Relaxed structures: PdCuSn2

Films of PdCuSn2 with (11-20) faces were cut to different thicknesses. Each has the bulk's composition, and bare surfaces. The in-plane lattice was held at the bulk's, and all atoms relaxed.

The (11-20) surface of PdCuSn2 (P-3m1), 4.1 Å film, relaxed in r2SCAN:
8
Lattice="5.3208 0 0 0 7.0947 0 0 0 15.039" pbc="T T F"
Sn 3.943 1.774 6.083
Sn 1.378 5.321 6.083
Pd 0 0 7.519
Cu 2.66 0 7.519
Pd 0 3.547 7.519
Cu 2.66 3.547 7.519
Sn 1.378 1.774 8.956
Sn 3.943 5.321 8.956

The (11-20) surface of PdCuSn2 (P-3m1), 4.1 Å film, relaxed in PBEsol:
8
Lattice="5.2748 0 0 0 7.0634 0 0 0 15.039" pbc="T T F"
Sn 3.91 1.766 6.083
Sn 1.365 5.297 6.083
Pd 0 0 7.519
Cu 2.637 0 7.519
Pd 0 3.532 7.52
Cu 2.637 3.532 7.52
Sn 1.365 1.766 8.956
Sn 3.91 5.298 8.956

The (11-20) surface of PdCuSn2 (P-3m1), 6.1 Å film, relaxed in r2SCAN:
12
Lattice="5.3208 0 0 0 7.0947 0 0 0 17.0779" pbc="T T F"
Sn 3.913 1.265 6.593
Pd 0 3.547 6.613
Cu 2.66 3.547 6.643
Sn 1.408 5.83 6.593
Pd 0 0 8.539
Cu 2.66 0 8.539
Sn 1.332 2.301 8.539
Sn 3.989 4.794 8.539
Cu 2.66 3.547 10.435
Sn 3.913 1.265 10.485
Pd 0 3.547 10.464
Sn 1.408 5.83 10.485

The (11-20) surface of PdCuSn2 (P-3m1), 6.1 Å film, relaxed in PBEsol:
12
Lattice="5.2748 0 0 0 7.0634 0 0 0 17.0779" pbc="T T F"
Sn 3.886 1.256 6.594
Pd 0 3.532 6.612
Cu 2.637 3.532 6.629
Sn 1.389 5.808 6.594
Pd 0 0 8.539
Cu 2.637 0 8.539
Sn 1.326 2.301 8.539
Sn 3.949 4.762 8.539
Cu 2.637 3.532 10.449
Sn 3.886 1.256 10.484
Pd 0 3.532 10.466
Sn 1.389 5.808 10.484

The (11-20) surface of PdCuSn2 (P-3m1), 8.2 Å film, relaxed in r2SCAN:
16
Lattice="5.3208 0 0 0 7.0947 0 0 0 19.1169" pbc="T T F"
Pd 0 3.547 6.519
Cu 2.66 3.547 6.516
Sn 3.909 1.205 6.558
Sn 1.412 5.889 6.558
Sn 1.36 2.35 8.459
Sn 3.961 4.745 8.459
Pd 0 0 8.587
Cu 2.66 0 8.622
Pd 0 3.547 10.53
Cu 2.66 3.547 10.494
Sn 3.961 1.197 10.658
Sn 1.36 5.897 10.658
Pd 0 0 12.598
Cu 2.66 0 12.601
Sn 1.412 2.342 12.559
Sn 3.909 4.753 12.559

The (11-20) surface of PdCuSn2 (P-3m1), 8.2 Å film, relaxed in PBEsol:
16
Lattice="5.2748 0 0 0 7.0634 0 0 0 19.1169" pbc="T T F"
Pd 0 3.532 6.514
Cu 2.637 3.532 6.503
Sn 3.892 1.2 6.577
Sn 1.382 5.863 6.577
Sn 1.351 2.344 8.457
Sn 3.924 4.72 8.457
Pd 0 0 8.606
Cu 2.637 0 8.626
Pd 0 3.532 10.511
Cu 2.637 3.532 10.491
Sn 3.924 1.188 10.659
Sn 1.351 5.875 10.659
Sn 1.382 2.331 12.54
Sn 3.892 4.732 12.54
Pd 0 0 12.603
Cu 2.637 0 12.614
